Computed properties of Ra2IBr7 (P1)

Ra2IBr7 was derived from RaI4 (P-1; itself a constructed crystal) by replacing 87.5% of the I by Br in an ordered pattern.

How was it computed?
We optimised the atoms and lattice with plane-wave r2SCAN in VASP. We then ran the hybrid HSE06 (VASP) on the result. For comparison we relaxed it with PBEsol (VASP).

Computing times, on virtual CPUs of a shared Intel Xeon server
Method | k-points | One run
r2SCAN (VASP) | 5×3×3 | 3.5 min on 6 CPUs
PBEsol (VASP) | 5×3×3 | 3.2 min on 2 CPUs
SCAN+rVV10 (VASP) | 5×3×3 | 8.6 min on 2 CPUs
MS2 (VASP) | 5×3×3 | 9.9 min on 2 CPUs
r2SCANh (VASP) | 3×2×2 | 2.2 min on 16 CPUs
HSE06 (VASP) | 3×2×2 | 2.2 min on 16 CPUs
One run is the wall time to compute the 10-atom cell from scratch, at fixed geometry with those k-points, plus any analysis of its bands, orbitals and charges, which differs between methods. Semilocal runs correct the energies, forces and stresses of HSE06 (VASP) for a coarse k-mesh, and a single run's time leaves them out.

Spin-orbit coupling is left out of the properties listed below, though the crystal holds I and Ra. The formation energy's elemental references include the Br2 molecule and the I2 molecule. The HSE06 k-mesh is coarse, which can put its gap about 0.05 eV off.

Where are the atoms?
data_Ra2IBr7
_symmetry_space_group_name_H-M 'P1'
_symmetry_Int_Tables_number 1
_cell_length_a 5.545
_cell_length_b 8.331
_cell_length_c 8.74
_cell_angle_alpha 68.41
_cell_angle_beta 83.45
_cell_angle_gamma 89.13
loop_
_atom_site_label
_atom_site_fract_x
_atom_site_fract_y
_atom_site_fract_z
Br1 0.896 0.2248 0.9956
Br2 0.0889 0.79 0.9978
Br3 0.7563 0.4017 0.3781
Br4 0.2571 0.5907 0.6304
Br5 0.7112 0.9471 0.6947
Br6 0.2826 0.0554 0.3024
Br7 0.5876 0.3894 0.8286
I1 0.4197 0.6027 0.1661
Ra1 0.7767 0.8133 0.3795
Ra2 0.224 0.1849 0.6267

What does the calculation predict?
Property | r2SCAN | HSE06 | PBEsol
Band gap (eV) | 1.92 | 2.72 | 1.62
Formation energy (eV/atom) | −1.637 | n/a | −1.490
Volume per atom (Å³) | 37.28 | n/a | 35.00
Harmonic-mean electron mass (m_e) | n/a | n/a | 0.866

In r2SCAN the gap is indirect; the valence edge is mainly I p and Br p; the conduction edge is mainly Br p.

What is known of its stability?
At 0 K, the machine-learned potential PET-MAD-S 1.6 finds no imaginary vibration in a supercell of 80 atoms.